Relaxed point defects in Zr4Ni3Ir (Pmm2)

Each is one defect in a periodic cell, named by the atoms that it adds and removes. Nearby atoms may have rearranged, and its site needn't be the most stable one. Unless it was free, the lattice is the bulk crystal's, which may come from another functional.

One Ni vacancy (Ir8Ni23Zr32), relaxed in LDA:
63
Lattice="6.542 8.1217 0 -6.542 0 -9.8055 -13.0841 16.2434 -19.611" pbc="T T T"
Ni -14.72 20.304 -27.098
Zr -14.721 16.243 -24.473
Zr -11.449 20.323 -24.488
Ni -13.068 18.274 -23.915
Ni -9.828 22.336 -23.928
Ni -13.075 16.243 -22.335
Ni -9.817 20.298 -22.344
Zr -11.449 14.228 -21.787
Zr -11.449 18.259 -21.787
Zr -8.172 18.267 -21.796
Zr -8.183 22.341 -21.796
Zr -13.086 12.199 -19.615
Zr -9.811 12.199 -19.615
Zr -9.803 16.243 -19.606
Zr -9.811 20.288 -19.615
Ir -11.449 10.165 -19.062
Ir -8.156 14.211 -19.073
Ir -8.156 18.276 -19.073
Ir -11.449 14.242 -19.004
Ni -11.449 8.122 -17.294
Ni -11.449 12.189 -17.289
Ni -8.178 12.183 -17.292
Ni -8.139 16.243 -17.295
Zr -9.816 10.164 -16.797
Zr -9.789 14.222 -16.818
Zr -6.539 14.201 -16.797
Zr -6.539 18.286 -16.797
Zr -8.177 8.122 -14.668
Zr -8.178 12.183 -14.672
Zr -4.907 12.164 -14.683
Zr -4.907 16.243 -14.68
Ni -6.527 10.151 -14.123
Ni -6.526 14.213 -14.109
Ni -3.287 14.213 -14.109
Ni -3.287 18.274 -14.109
Ni -6.503 8.122 -12.552
Ni -6.538 12.188 -12.538
Ni -3.275 12.188 -12.538
Ni -3.281 16.243 -12.53
Zr -4.907 6.066 -11.975
Zr -1.641 10.146 -11.99
Zr -4.907 10.177 -11.975
Zr -1.63 14.219 -11.99
Zr -6.544 4.045 -9.81
Zr -6.531 8.122 -9.827
Zr -3.282 8.122 -9.827
Zr -0.01 8.122 -9.801
Ir -4.907 6.079 -9.257
Ir -1.657 6.089 -9.267
Ir -1.657 10.154 -9.267
Ir -4.907 2.002 -9.199
Ni -4.907 4.054 -7.483
Ni -1.674 8.122 -7.489
Zr -3.247 2.021 -7.012
Zr -3.274 6.079 -6.991
Zr -0.024 6.101 -7.012
Zr -0.024 10.143 -7.012
Zr -1.636 4.061 -4.866
Zr 1.636 8.122 -4.826
Ni 0.015 6.093 -4.317
Ni 3.256 10.151 -4.317
Ni 0.004 4.055 -2.733
Ni 3.232 8.122 -2.747
